Relaxed structures from a DFT study of a Ge vacancy near the interface of pseudomorphic Si0.75Ge0.25 on Si(001)

They can include metastable forms and reference structures, such as a clean host or a free molecule. Learned potentials proposed many of the starting structures, and made any amorphous part.

A periodic cell (Ge29Si210, charge +2), relaxed in r2SCAN:
239
Lattice="12.174 0 0 0 12.174 0 0 0 32.9198" pbc="T T T"
Si 7.913 0.606 0.686
Si 11.562 1.861 0.691
Si 3.037 3.04 0.71
Si 6.68 4.295 0.69
Ge 10.342 5.482 0.713
Si 1.829 6.693 0.708
Si 5.469 7.934 0.705
Ge 9.12 9.142 0.711
Ge 0.628 10.316 0.69
Si 4.269 11.573 0.713
Ge 0.011 0.033 2.086
Si 3.659 1.223 2.081
Ge 7.309 2.45 2.083
Si 10.968 3.641 2.104
Si 2.408 4.859 2.062
Si 6.108 6.12 2.057
Si 9.751 7.318 2.118
Si 1.232 8.489 2.109
Si 4.858 9.748 2.087
Si 8.473 10.986 2.087
Ge 4.252 5.506 3.438
Si 7.914 6.723 3.442
Si 1.863 0.617 3.467
Si 5.47 1.804 3.464
Si 9.162 3.037 3.476
Si 0.604 4.284 3.459
Si 11.581 7.904 3.477
Si 3.044 9.143 3.469
Si 6.671 10.363 3.463
Ge 10.306 11.577 3.496
Si 6.088 0.009 4.847
Si 3.619 7.326 4.845
Si 7.3 8.532 4.8
Si 10.973 9.721 4.831
Si 2.466 10.981 4.827
Si 9.72 1.253 4.894
Ge 1.211 2.442 4.866
Ge 4.871 3.636 4.876
Ge 8.535 4.888 4.853
Si 0.006 6.088 4.856
Si 7.89 0.652 6.231
Si 1.826 6.692 6.225
Ge 5.488 7.888 6.216
Ge 9.138 9.101 6.215
Ge 0.62 10.377 6.225
Si 4.26 11.619 6.208
Si 11.536 1.836 6.268
Si 3.034 3.055 6.28
Si 6.711 4.261 6.265
Si 10.382 5.478 6.251
Si 0.001 0.039 7.642
Si 3.659 1.233 7.622
Si 7.303 2.453 7.628
Si 10.962 3.663 7.635
Si 2.431 4.884 7.619
Si 6.098 6.056 7.638
Si 9.723 7.263 7.62
Si 1.21 8.508 7.584
Ge 4.887 9.787 7.608
Ge 8.544 11.001 7.635
Si 1.837 0.632 8.987
Si 5.476 1.861 8.989
Si 9.136 3.045 9.003
Si 0.617 4.277 8.997
Si 4.262 5.448 8.99
Si 7.924 6.655 9.001
Ge 11.55 7.937 8.999
Ge 2.999 9.151 9.008
Si 6.711 10.367 9.012
Si 10.392 11.604 9.046
Si 1.255 2.46 10.35
Ge 6.119 0.041 10.387
Si 9.742 1.253 10.397
Si 4.874 3.664 10.387
Si 8.511 4.837 10.382
Si 0.016 6.09 10.37
Ge 3.671 7.266 10.411
Ge 7.314 8.511 10.381
Si 10.952 9.776 10.417
Si 2.382 10.997 10.38
Si 7.965 0.637 11.795
Ge 11.627 1.847 11.792
Si 3.027 3.062 11.768
Si 6.696 4.264 11.764
Ge 10.369 5.498 11.787
Si 1.772 6.692 11.796
Si 5.49 7.886 11.803
Si 9.135 9.167 11.78
Si 0.607 10.361 11.77
Ge 4.221 11.596 11.77
Si 7.376 2.474 13.123
Si 2.434 4.891 13.115
Si 6.069 6.065 13.149
Si 9.68 7.333 13.137
Si 1.227 8.543 13.128
Si 3.629 1.268 13.156
Ge 4.875 9.73 13.183
Si 8.532 10.973 13.155
Si 0.018 12.154 13.168
Ge 11.158 3.727 13.32
Si 1.802 0.691 14.522
Ge 5.51 1.859 14.523
Si 9.173 3.087 14.549
Si 4.21 5.494 14.538
Si 7.886 6.694 14.531
Ge 11.563 7.866 14.498
Si 3.002 9.155 14.544
Si 6.729 10.367 14.549
Si 10.367 11.531 14.511
Ge 0.048 5.887 15.828
Ge 9.722 1.202 15.907
Si 1.161 2.523 15.885
Si 4.856 3.694 15.91
Si 8.499 4.878 15.905
Si 3.64 7.332 15.899
Si 7.304 8.525 15.894
Si 10.952 9.73 15.921
Si 2.412 11.006 15.897
Si 6.085 12.167 15.912
Si 3.012 3.091 17.238
Si 7.876 0.599 17.298
Si 11.562 1.862 17.274
Si 6.679 4.278 17.275
Si 10.333 5.433 17.261
Si 1.848 6.659 17.251
Si 5.476 7.928 17.257
Si 9.124 9.123 17.264
Si 0.603 10.36 17.255
Si 4.245 11.577 17.255
Si 0.005 0.009 18.627
Si 3.623 1.23 18.604
Si 7.287 2.446 18.632
Si 6.08 6.105 18.63
Si 9.755 7.304 18.615
Si 1.197 8.512 18.6
Si 4.857 9.747 18.62
Si 8.509 10.949 18.637
Si 10.934 3.651 18.662
Si 2.438 4.876 18.655
Si 1.82 0.622 19.988
Si 5.452 1.844 19.979
Si 9.106 3.041 20.009
Si 0.599 4.27 20
Si 4.268 5.488 20.006
Si 7.918 6.696 19.98
Si 11.565 7.912 19.985
Si 3.033 9.121 19.97
Si 6.681 10.348 19.991
Si 10.338 11.578 19.982
Si 6.068 0.007 21.341
Si 7.302 8.525 21.348
Si 10.955 9.748 21.343
Si 2.423 10.953 21.339
Si 9.725 1.217 21.36
Si 1.208 2.442 21.359
Si 4.863 3.658 21.361
Si 8.511 4.878 21.358
Si 12.17 6.095 21.361
Si 3.644 7.313 21.355
Si 7.895 0.612 22.712
Si 11.555 1.831 22.717
Si 3.034 3.05 22.718
Si 6.69 4.266 22.721
Si 10.341 5.486 22.717
Si 1.821 6.704 22.72
Si 5.476 7.916 22.712
Si 9.126 9.14 22.708
Si 0.602 10.354 22.71
Si 4.25 11.565 22.705
Si 12.166 0.006 24.077
Si 3.642 1.219 24.072
Si 7.298 2.438 24.078
Si 10.949 3.659 24.079
Si 2.428 4.877 24.08
Si 6.079 6.093 24.079
Si 9.734 7.314 24.075
Si 1.211 8.531 24.078
Si 4.866 9.745 24.073
Si 8.511 10.962 24.075
Si 1.819 0.615 25.438
Si 5.47 1.827 25.435
Si 9.124 3.047 25.44
Si 0.602 4.269 25.44
Si 4.254 5.484 25.44
Si 7.909 6.703 25.437
Si 11.559 7.922 25.44
Si 3.039 9.139 25.436
Si 6.689 10.352 25.439
Si 10.339 11.572 25.438
Si 6.079 0.005 26.801
Si 9.734 1.224 26.805
Si 1.212 2.444 26.802
Si 4.863 3.655 26.797
Si 8.514 4.874 26.8
Si 12.167 6.095 26.803
Si 3.646 7.313 26.798
Si 7.3 8.527 26.801
Si 10.95 9.748 26.802
Si 2.431 10.965 26.8
Si 7.905 0.614 28.163
Si 11.563 1.835 28.166
Si 3.041 3.051 28.163
Si 6.688 4.263 28.161
Si 10.34 5.481 28.162
Si 1.823 6.705 28.161
Si 5.473 7.916 28.158
Si 9.126 9.138 28.164
Si 0.606 10.356 28.16
Si 4.255 11.573 28.165
Si 0.002 0.008 29.523
Si 3.649 1.228 29.529
Si 7.295 2.439 29.527
Si 10.953 3.66 29.532
Si 2.433 4.88 29.523
Si 6.074 6.09 29.521
Si 9.73 7.307 29.521
Si 1.216 8.532 29.524
Si 4.868 9.742 29.518
Si 8.517 10.966 29.527
Si 1.825 0.617 30.89
Si 5.472 1.835 30.898
Si 9.122 3.046 30.888
Si 0.613 4.272 30.888
Si 4.253 5.487 30.894
Si 7.899 6.702 30.879
Si 11.561 7.914 30.874
Si 3.05 9.133 30.885
Si 6.688 10.356 30.884
Si 10.349 11.58 30.882
Si 8.493 4.873 32.236
Si 0.017 6.105 32.244
Si 7.274 8.522 32.239
Si 10.951 9.742 32.219
Si 2.471 10.968 32.238
Si 6.084 0.005 32.255
Si 9.74 1.225 32.257
Si 1.218 2.445 32.253
Si 4.855 3.662 32.263
Si 3.648 7.312 32.264

A periodic cell (Ge29Si210, charge -2, net moment 2 μB), relaxed in r2SCAN:
239
Lattice="12.174 0 0 0 12.174 0 0 0 32.9198" pbc="T T T"
Si 7.911 0.609 0.689
Si 11.56 1.863 0.695
Si 3.034 3.042 0.712
Si 6.676 4.296 0.691
Ge 10.339 5.483 0.716
Si 1.825 6.693 0.71
Si 5.466 7.934 0.706
Ge 9.118 9.143 0.714
Ge 0.625 10.319 0.692
Si 4.265 11.575 0.715
Ge 0.01 0.034 2.092
Si 3.656 1.225 2.084
Ge 7.306 2.453 2.087
Si 10.965 3.641 2.111
Si 2.404 4.86 2.067
Si 6.101 6.117 2.059
Si 9.745 7.317 2.123
Si 1.225 8.489 2.111
Si 4.853 9.747 2.089
Si 8.47 10.987 2.09
Ge 4.246 5.506 3.448
Si 7.906 6.718 3.444
Si 1.861 0.62 3.474
Si 5.466 1.806 3.468
Si 9.159 3.039 3.485
Si 0.6 4.283 3.467
Si 11.575 7.902 3.482
Si 3.036 9.144 3.471
Si 6.668 10.36 3.464
Ge 10.303 11.575 3.502
Si 6.087 0.009 4.845
Si 7.29 8.525 4.799
Si 10.967 9.716 4.838
Si 2.464 10.982 4.832
Si 9.717 1.25 4.902
Ge 1.206 2.442 4.879
Ge 4.866 3.634 4.887
Ge 8.529 4.888 4.864
Si 0.002 6.086 4.866
Si 3.609 7.33 4.852
Si 7.885 0.645 6.234
Si 1.821 6.69 6.237
Ge 5.477 7.894 6.22
Ge 9.126 9.09 6.214
Ge 0.616 10.374 6.229
Si 4.263 11.618 6.21
Si 11.529 1.834 6.282
Si 3.028 3.055 6.296
Si 6.704 4.26 6.276
Si 10.379 5.475 6.264
Si 3.656 1.225 7.628
Si 7.301 2.444 7.632
Si 2.425 4.883 7.638
Si 6.082 6.062 7.641
Si 9.718 7.263 7.631
Si 1.206 8.509 7.594
Ge 4.878 9.794 7.622
Ge 8.535 10.984 7.635
Si 12.169 0.031 7.652
Si 10.954 3.66 7.652
Si 1.832 0.629 8.995
Si 5.473 1.86 8.994
Si 9.119 3.04 9.011
Si 0.61 4.273 9.018
Si 4.262 5.45 9.003
Si 7.908 6.652 8.996
Ge 11.553 7.93 9.012
Ge 3.001 9.144 9.021
Si 6.707 10.363 9.03
Si 10.373 11.591 9.044
Ge 6.111 0.042 10.405
Si 9.747 1.233 10.388
Si 1.244 2.441 10.363
Si 4.858 3.648 10.399
Si 8.501 4.853 10.383
Si 0.001 6.089 10.393
Ge 3.638 7.259 10.432
Ge 7.313 8.504 10.402
Si 10.953 9.775 10.43
Si 2.37 10.989 10.392
Si 7.963 0.647 11.801
Ge 11.579 1.871 11.784
Si 3.014 3.095 11.767
Si 6.686 4.263 11.764
Ge 10.351 5.439 11.786
Si 1.788 6.638 11.816
Si 5.482 7.871 11.81
Si 9.147 9.147 11.803
Si 0.605 10.351 11.804
Ge 4.204 11.603 11.789
Si 7.403 2.494 13.149
Si 9.713 7.303 13.146
Si 1.21 8.499 13.136
Si 0.023 0.008 13.163
Si 3.596 1.289 13.158
Si 2.206 4.784 13.197
Si 6.033 6.047 13.178
Ge 4.862 9.72 13.19
Si 8.541 10.976 13.158
Ge 11.381 3.792 13.338
Ge 5.502 1.872 14.508
Si 9.266 3.132 14.479
Si 4.122 5.457 14.486
Si 7.89 6.683 14.517
Si 6.729 10.367 14.544
Si 10.381 11.54 14.518
Si 1.777 0.75 14.564
Ge 11.591 7.776 14.562
Si 2.985 9.137 14.553
Ge 0.14 5.681 15.808
Si 6.087 0.005 15.902
Ge 9.755 1.246 15.883
Si 1.136 2.679 15.851
Si 4.832 3.707 15.905
Si 8.549 4.878 15.893
Si 3.609 7.295 15.896
Si 7.308 8.518 15.886
Si 10.97 9.704 15.888
Si 2.4 11.024 15.869
Si 3 3.068 17.245
Si 6.693 4.286 17.234
Si 5.461 7.917 17.23
Si 4.24 11.579 17.242
Si 7.898 0.619 17.267
Si 11.609 1.876 17.267
Si 10.377 5.482 17.257
Si 1.796 6.682 17.269
Si 9.136 9.128 17.253
Si 0.602 10.367 17.253
Si 12.169 0.023 18.614
Si 3.638 1.242 18.602
Si 7.289 2.456 18.613
Si 10.932 3.664 18.64
Si 2.447 4.889 18.64
Si 6.088 6.104 18.612
Si 9.746 7.3 18.614
Si 1.22 8.53 18.608
Si 4.855 9.746 18.601
Si 8.518 10.96 18.614
Si 1.823 0.62 19.977
Si 5.465 1.839 19.974
Si 9.114 3.049 19.991
Si 0.603 4.276 19.982
Si 4.271 5.489 19.991
Si 7.914 6.713 19.977
Si 11.566 7.929 19.975
Si 3.036 9.145 19.978
Si 6.684 10.354 19.97
Si 10.344 11.577 19.977
Si 6.081 0.01 21.335
Si 9.726 1.222 21.347
Si 1.212 2.447 21.342
Si 4.872 3.662 21.349
Si 8.512 4.883 21.344
Si 12.172 6.103 21.343
Si 3.652 7.32 21.343
Si 7.295 8.534 21.343
Si 10.952 9.751 21.34
Si 2.435 10.972 21.344
Si 7.904 0.611 22.708
Si 11.558 1.836 22.703
Si 3.038 3.056 22.705
Si 6.694 4.271 22.713
Si 10.343 5.491 22.703
Si 1.823 6.711 22.706
Si 5.473 7.928 22.71
Si 9.124 9.142 22.704
Si 0.604 10.362 22.703
Si 4.258 11.58 22.706
Si 12.168 0.012 24.069
Si 3.649 1.232 24.069
Si 7.302 2.441 24.071
Si 10.951 3.664 24.067
Si 2.43 4.883 24.068
Si 6.081 6.099 24.072
Si 9.732 7.315 24.067
Si 1.212 8.536 24.069
Si 4.864 9.754 24.071
Si 8.516 10.964 24.074
Si 1.821 0.623 25.431
Si 5.474 1.837 25.433
Si 9.127 3.051 25.433
Si 0.604 4.274 25.431
Si 4.255 5.49 25.432
Si 7.909 6.705 25.433
Si 11.559 7.925 25.431
Si 3.037 9.146 25.432
Si 6.69 10.357 25.436
Si 10.344 11.576 25.435
Si 6.08 0.01 26.797
Si 9.736 1.228 26.8
Si 1.213 2.449 26.796
Si 4.865 3.663 26.795
Si 8.515 4.876 26.796
Si 12.167 6.099 26.796
Si 3.646 7.317 26.792
Si 7.301 8.53 26.797
Si 10.952 9.75 26.797
Si 2.429 10.971 26.795
Si 7.906 0.619 28.16
Si 11.563 1.84 28.162
Si 3.041 3.056 28.159
Si 6.688 4.268 28.161
Si 10.341 5.485 28.158
Si 1.822 6.709 28.157
Si 5.473 7.92 28.154
Si 9.126 9.142 28.161
Si 0.606 10.36 28.158
Si 4.254 11.577 28.161
Si 0 0.012 29.522
Si 3.647 1.232 29.526
Si 7.295 2.442 29.526
Si 10.952 3.664 29.53
Si 2.432 4.884 29.52
Si 6.074 6.094 29.521
Si 9.729 7.311 29.518
Si 1.216 8.535 29.522
Si 4.868 9.745 29.515
Si 8.517 10.97 29.525
Si 1.824 0.62 30.89
Si 5.47 1.837 30.897
Si 9.12 3.05 30.888
Si 0.612 4.275 30.887
Si 4.251 5.49 30.893
Si 7.899 6.706 30.879
Si 11.559 7.918 30.874
Si 3.049 9.135 30.884
Si 6.687 10.359 30.884
Si 10.347 11.583 30.882
Si 8.491 4.876 32.237
Si 0.014 6.107 32.245
Si 7.272 8.525 32.24
Si 10.95 9.745 32.219
Si 2.468 10.97 32.239
Si 6.082 0.007 32.257
Si 9.739 1.228 32.258
Si 1.216 2.448 32.254
Si 4.853 3.663 32.262
Si 3.645 7.314 32.265

A periodic cell (Ge29Si210), relaxed in r2SCAN:
239
Lattice="12.174 0 0 0 12.174 0 0 0 32.9198" pbc="T T T"
Si 7.915 0.597 0.697
Si 11.563 1.853 0.701
Si 3.038 3.032 0.719
Si 6.68 4.287 0.699
Ge 10.343 5.476 0.722
Si 1.828 6.686 0.718
Si 5.469 7.926 0.714
Ge 9.122 9.133 0.722
Ge 0.63 10.307 0.7
Si 4.269 11.563 0.723
Ge 0.012 0.023 2.1
Si 3.659 1.214 2.093
Ge 7.31 2.442 2.095
Si 10.969 3.634 2.117
Si 2.409 4.851 2.074
Si 6.107 6.11 2.07
Si 9.751 7.309 2.134
Si 1.231 8.48 2.127
Si 4.858 9.737 2.102
Si 8.473 10.976 2.102
Si 1.863 0.606 3.484
Si 5.47 1.794 3.478
Si 9.163 3.03 3.493
Si 0.605 4.275 3.476
Ge 4.251 5.495 3.458
Si 7.913 6.71 3.459
Si 11.579 7.896 3.499
Si 3.045 9.131 3.49
Si 6.672 10.35 3.483
Ge 10.307 11.566 3.516
Si 7.298 8.515 4.823
Si 2.464 10.97 4.849
Si 6.087 0.001 4.864
Si 9.721 1.244 4.913
Ge 1.211 2.433 4.886
Ge 4.873 3.623 4.897
Ge 8.535 4.876 4.877
Si 0.01 6.078 4.88
Si 3.622 7.314 4.874
Si 10.968 9.71 4.862
Si 7.888 0.643 6.25
Ge 9.129 9.087 6.249
Si 4.259 11.609 6.229
Si 11.537 1.825 6.291
Si 3.033 3.045 6.304
Si 6.71 4.246 6.291
Si 10.388 5.464 6.277
Si 1.828 6.681 6.256
Ge 5.493 7.872 6.251
Ge 0.619 10.363 6.256
Si 3.654 1.222 7.647
Si 1.212 8.495 7.624
Ge 4.879 9.78 7.636
Si -0.001 0.029 7.671
Si 7.306 2.437 7.658
Si 10.966 3.648 7.666
Si 2.435 4.87 7.653
Si 6.101 6.033 7.677
Si 9.73 7.246 7.653
Ge 8.524 10.992 7.664
Si 1.831 0.634 9.022
Si 5.47 1.853 9.014
Si 9.137 3.026 9.03
Si 0.622 4.255 9.034
Si 4.265 5.43 9.028
Si 7.939 6.623 9.033
Ge 11.56 7.904 9.047
Ge 3.007 9.14 9.049
Si 6.685 10.373 9.054
Si 10.378 11.584 9.062
Si 9.737 1.221 10.417
Si 1.254 2.449 10.408
Si 4.866 3.633 10.431
Si 8.551 4.817 10.437
Si 0.039 6.056 10.43
Ge 3.66 7.251 10.448
Ge 7.318 8.501 10.384
Si 10.951 9.762 10.441
Si 2.37 10.995 10.416
Ge 6.061 0.044 10.453
Si 7.939 0.624 11.811
Ge 11.601 1.793 11.812
Si 3.038 3.055 11.824
Si 6.706 4.254 11.777
Si 1.81 6.653 11.842
Si 5.504 7.893 11.801
Si 9.138 9.131 11.789
Si 0.606 10.339 11.803
Ge 10.419 5.43 11.867
Ge 4.137 11.635 11.879
Si 6.139 6.093 13.149
Si 1.243 8.519 13.138
Si 8.497 10.937 13.147
Si 7.331 2.453 13.152
Si 2.477 4.864 13.227
Si 9.727 7.313 13.159
Ge 4.858 9.724 13.197
Si 12.162 12.115 13.214
Si 3.452 1.297 13.334
Ge 11.163 3.587 13.406
Ge 5.449 1.862 14.545
Si 4.319 5.54 14.507
Si 7.933 6.701 14.537
Ge 11.579 7.911 14.517
Si 10.31 11.497 14.502
Si 9.133 3.045 14.561
Si 3 9.136 14.557
Si 6.709 10.359 14.556
Si 1.559 0.703 14.787
Si 0.989 4.086 14.893
Ge 9.731 1.166 15.901
Si 4.852 3.739 15.905
Si 8.524 4.873 15.903
Ge 0.073 6.04 15.944
Si 3.656 7.329 15.909
Si 7.312 8.524 15.899
Si 10.948 9.735 15.927
Si 2.379 10.971 15.908
Si 6.068 12.168 15.913
Si 11.778 1.685 17.023
Si 2.812 3.232 16.968
Si 4.212 11.597 17.244
Si 7.875 0.582 17.294
Si 6.69 4.291 17.267
Si 10.357 5.433 17.274
Si 1.867 6.755 17.326
Si 5.479 7.947 17.26
Si 9.13 9.108 17.274
Si 0.599 10.32 17.291
Si 3.509 1.343 18.43
Si 11.072 3.543 18.475
Si 7.292 2.445 18.605
Si 2.442 4.89 18.603
Si 6.091 6.116 18.625
Si 9.752 7.277 18.626
Si 4.848 9.774 18.618
Si 8.505 10.934 18.636
Si 12.169 12.164 18.599
Si 1.219 8.541 18.668
Si 1.82 0.637 19.933
Si 5.387 1.87 19.878
Si 9.191 3.007 19.896
Si 0.612 4.251 19.942
Si 4.27 5.485 19.972
Si 7.921 6.7 19.986
Si 11.562 7.904 19.996
Si 3.048 9.155 20.002
Si 6.672 10.351 19.988
Si 10.336 11.565 19.969
Si 6.034 0.04 21.283
Si 9.735 1.218 21.325
Si 1.214 2.441 21.324
Si 4.863 3.655 21.324
Si 8.559 4.843 21.291
Si 12.17 6.067 21.33
Si 3.647 7.308 21.338
Si 7.297 8.525 21.347
Si 10.954 9.744 21.338
Si 2.437 10.996 21.328
Si 7.88 0.628 22.661
Si 11.562 1.831 22.692
Si 3.038 3.049 22.693
Si 6.717 4.244 22.665
Si 10.347 5.472 22.694
Si 1.821 6.691 22.694
Si 5.475 7.908 22.704
Si 9.124 9.141 22.702
Si 0.609 10.366 22.69
Si 4.256 11.584 22.697
Si 6.099 6.073 24.045
Si 1.214 8.529 24.049
Si 8.5 10.976 24.044
Si 12.166 0.009 24.062
Si 3.647 1.229 24.065
Si 7.301 2.436 24.056
Si 10.954 3.652 24.064
Si 2.434 4.871 24.062
Si 9.736 7.305 24.055
Si 4.865 9.747 24.055
Si 1.819 0.616 25.427
Si 5.475 1.831 25.426
Si 9.127 3.042 25.426
Si 0.607 4.264 25.428
Si 4.269 5.474 25.416
Si 7.914 6.692 25.421
Si 11.562 7.918 25.419
Si 3.039 9.136 25.418
Si 6.688 10.353 25.422
Si 10.332 11.577 25.417
Si 6.08 0.003 26.791
Si 9.734 1.221 26.797
Si 1.214 2.441 26.796
Si 4.869 3.654 26.792
Si 8.518 4.867 26.791
Si 12.172 6.093 26.79
Si 3.655 7.306 26.777
Si 7.303 8.523 26.783
Si 10.946 9.745 26.781
Si 2.43 10.961 26.787
Si 1.83 6.7 28.148
Si 5.477 7.913 28.147
Si 0.603 10.352 28.148
Si 7.905 0.609 28.158
Si 11.563 1.831 28.161
Si 3.044 3.048 28.158
Si 6.692 4.26 28.159
Si 10.345 5.477 28.155
Si 9.126 9.133 28.153
Si 4.254 11.568 28.157
Si 0.002 0.002 29.52
Si 3.65 1.222 29.526
Si 7.297 2.433 29.527
Si 10.954 3.656 29.531
Si 2.435 4.876 29.52
Si 6.077 6.088 29.519
Si 9.732 7.303 29.516
Si 1.219 8.527 29.514
Si 4.87 9.737 29.513
Si 8.519 10.959 29.523
Si 1.826 0.609 30.892
Si 5.473 1.827 30.9
Si 9.123 3.04 30.891
Si 0.615 4.266 30.889
Si 4.255 5.482 30.895
Si 7.902 6.698 30.881
Si 11.563 7.908 30.872
Si 3.051 9.127 30.883
Si 6.69 10.349 30.885
Si 10.35 11.572 30.884
Si 8.494 4.868 32.241
Si 0.018 6.099 32.248
Si 7.275 8.516 32.245
Si 10.954 9.734 32.224
Si 2.472 10.96 32.243
Si 9.742 1.218 32.262
Si 1.219 2.438 32.257
Si 4.856 3.655 32.267
Si 3.647 7.307 32.269
Si 6.086 12.17 32.262

A periodic cell (Ge29Si210, charge -4), relaxed in r2SCAN:
239
Lattice="12.174 0 0 0 12.174 0 0 0 32.9198" pbc="T T T"
Si 7.919 0.592 0.697
Si 11.566 1.848 0.7
Si 3.04 3.024 0.719
Si 6.68 4.278 0.698
Ge 10.345 5.469 0.722
Si 1.831 6.678 0.716
Si 5.473 7.92 0.714
Ge 9.124 9.129 0.721
Ge 0.634 10.301 0.7
Si 4.273 11.558 0.725
Ge 0.016 0.016 2.103
Si 3.66 1.204 2.097
Ge 7.31 2.432 2.099
Si 10.97 3.624 2.118
Si 2.407 4.84 2.072
Si 6.106 6.098 2.067
Si 9.751 7.301 2.135
Si 1.236 8.468 2.124
Si 4.861 9.728 2.103
Si 8.477 10.968 2.104
Si 1.87 0.588 3.49
Si 5.471 1.775 3.485
Si 9.168 3.014 3.495
Si 0.606 4.258 3.475
Ge 4.251 5.479 3.455
Si 7.913 6.692 3.453
Si 11.586 7.876 3.494
Si 3.048 9.115 3.49
Si 6.679 10.333 3.482
Ge 10.314 11.547 3.519
Si 7.304 8.492 4.815
Si 9.727 1.224 4.912
Ge 1.213 2.414 4.89
Ge 4.869 3.606 4.901
Ge 8.535 4.86 4.877
Si 0.008 6.056 4.877
Si 3.621 7.295 4.871
Si 10.981 9.684 4.856
Si 2.469 10.946 4.854
Si 6.087 12.148 4.869
Si 7.896 0.611 6.244
Ge 5.496 7.852 6.242
Ge 9.147 9.041 6.234
Si 4.263 11.571 6.244
Si 11.54 1.8 6.298
Si 3.034 3.019 6.314
Si 6.708 4.23 6.29
Si 10.39 5.437 6.28
Si 1.827 6.652 6.253
Ge 0.628 10.329 6.263
Si 7.31 2.413 7.638
Si 1.211 8.451 7.632
Ge 8.544 10.941 7.635
Si 3.656 1.188 7.65
Si 10.967 3.623 7.67
Si 2.43 4.846 7.656
Si 6.099 6.022 7.675
Si 9.738 7.21 7.665
Ge 4.874 9.73 7.658
Si 0.004 12.171 7.673
Si 1.835 0.595 9.03
Si 5.486 1.823 8.997
Si 9.128 3.002 9.021
Si 0.622 4.226 9.045
Si 4.264 5.417 9.02
Si 7.936 6.598 9.036
Si 6.721 10.318 9.031
Si 10.377 11.537 9.049
Ge 11.571 7.851 9.071
Ge 2.998 9.061 9.078
Si 9.735 1.181 10.379
Si 1.253 2.413 10.409
Si 4.873 3.616 10.393
Si 8.543 4.794 10.436
Ge 7.324 8.466 10.412
Si 10.96 9.723 10.442
Si 2.374 10.936 10.408
Ge 6.119 12.168 10.397
Si 0.04 6.005 10.478
Ge 3.616 7.164 10.522
Si 7.953 0.606 11.802
Ge 11.558 1.785 11.779
Si 3.062 3.05 11.785
Si 6.689 4.236 11.765
Si 5.496 7.845 11.82
Si 9.157 9.106 11.819
Si 0.612 10.28 11.813
Ge 4.221 11.553 11.781
Ge 10.399 5.362 11.887
Si 1.793 6.48 11.981
Si 3.591 1.222 13.138
Si 7.314 2.438 13.137
Si 6.103 6.046 13.175
Si 9.743 7.271 13.178
Si 1.237 8.444 13.164
Ge 4.873 9.693 13.196
Si 8.543 10.944 13.165
Si 0.03 12.117 13.159
Ge 11.202 3.55 13.447
Si 2.358 4.602 13.423
Si 1.727 0.86 14.51
Ge 5.445 1.862 14.518
Si 9.108 3.054 14.501
Si 4.25 5.496 14.518
Si 7.917 6.686 14.537
Si 10.375 11.527 14.518
Ge 11.608 7.776 14.585
Si 2.983 9.182 14.562
Si 6.725 10.366 14.551
Si 1.049 3.179 15.334
Si 2.369 11.112 15.837
Si 6.072 0.01 15.904
Ge 9.73 1.226 15.901
Si 4.865 3.729 15.931
Si 8.538 4.871 15.904
Ge 0.131 5.74 15.911
Si 3.622 7.336 15.901
Si 7.31 8.527 15.895
Si 10.969 9.708 15.905
Si 11.665 2.061 17.058
Si 2.889 3.183 17.075
Si 5.459 7.954 17.243
Si 0.596 10.436 17.237
Si 4.207 11.625 17.227
Si 7.875 0.624 17.28
Si 6.704 4.303 17.262
Si 10.345 5.511 17.282
Si 1.815 6.75 17.293
Si 9.126 9.156 17.262
Si 12.173 0.17 18.49
Si 3.566 1.343 18.495
Si 7.286 2.471 18.622
Si 10.927 3.677 18.612
Si 2.445 4.92 18.616
Si 6.078 6.131 18.619
Si 9.726 7.337 18.622
Si 1.213 8.603 18.605
Si 4.84 9.794 18.594
Si 8.505 10.985 18.622
Si 1.805 0.681 19.921
Si 5.409 1.887 19.917
Si 10.365 11.659 19.908
Si 9.116 3.071 19.984
Si 0.594 4.31 19.956
Si 4.255 5.517 19.986
Si 7.899 6.745 19.983
Si 11.561 7.97 19.963
Si 3.03 9.187 19.977
Si 6.668 10.388 19.97
Si 6.044 0.06 21.301
Si 9.723 1.25 21.335
Si 1.202 2.485 21.319
Si 4.859 3.69 21.337
Si 8.508 4.907 21.335
Si 12.166 6.134 21.325
Si 3.64 7.352 21.334
Si 7.28 8.568 21.341
Si 10.954 9.818 21.294
Si 2.418 11.029 21.31
Si 7.883 0.645 22.678
Si 11.556 1.865 22.69
Si 3.027 3.082 22.693
Si 6.686 4.292 22.701
Si 10.34 5.522 22.69
Si 1.814 6.738 22.695
Si 5.461 7.953 22.706
Si 9.126 9.191 22.673
Si 0.599 10.401 22.679
Si 4.24 11.616 22.688
Si 9.731 7.354 24.044
Si 1.205 8.568 24.05
Si 12.163 0.04 24.058
Si 3.64 1.259 24.061
Si 7.296 2.465 24.06
Si 10.948 3.69 24.056
Si 2.423 4.907 24.059
Si 6.074 6.12 24.061
Si 4.851 9.784 24.056
Si 8.499 10.997 24.052
Si 1.816 0.641 25.426
Si 5.47 1.854 25.425
Si 9.125 3.07 25.423
Si 0.601 4.293 25.425
Si 4.251 5.506 25.426
Si 7.909 6.729 25.416
Si 11.556 7.949 25.418
Si 3.03 9.166 25.422
Si 6.682 10.377 25.423
Si 10.333 11.6 25.418
Si 6.078 0.025 26.791
Si 9.733 1.245 26.792
Si 1.211 2.465 26.791
Si 4.863 3.677 26.79
Si 8.514 4.896 26.783
Si 12.164 6.118 26.786
Si 3.642 7.334 26.784
Si 7.296 8.547 26.786
Si 10.944 9.77 26.785
Si 2.425 10.987 26.791
Si 5.473 7.928 28.15
Si 7.906 0.627 28.155
Si 11.563 1.848 28.158
Si 3.042 3.063 28.157
Si 6.691 4.278 28.153
Si 10.341 5.494 28.151
Si 1.821 6.718 28.152
Si 9.124 9.151 28.154
Si 0.601 10.369 28.152
Si 4.254 11.585 28.158
Si 0 0.018 29.522
Si 3.649 1.236 29.526
Si 7.296 2.448 29.524
Si 10.952 3.67 29.528
Si 2.432 4.89 29.519
Si 6.075 6.098 29.519
Si 9.729 7.316 29.515
Si 1.214 8.541 29.52
Si 4.867 9.751 29.515
Si 8.517 10.974 29.524
Si 1.828 0.615 30.892
Si 5.475 1.833 30.899
Si 9.124 3.047 30.89
Si 0.615 4.271 30.888
Si 4.256 5.486 30.895
Si 7.902 6.702 30.881
Si 11.561 7.914 30.874
Si 3.05 9.132 30.886
Si 6.691 10.356 30.885
Si 10.351 11.58 30.885
Si 8.492 4.869 32.24
Si 0.018 6.1 32.246
Si 7.275 8.518 32.243
Si 10.954 9.738 32.221
Si 2.474 10.964 32.243
Si 6.087 0 32.262
Si 9.742 1.222 32.261
Si 1.219 2.441 32.257
Si 4.855 3.654 32.266
Si 3.649 7.307 32.268
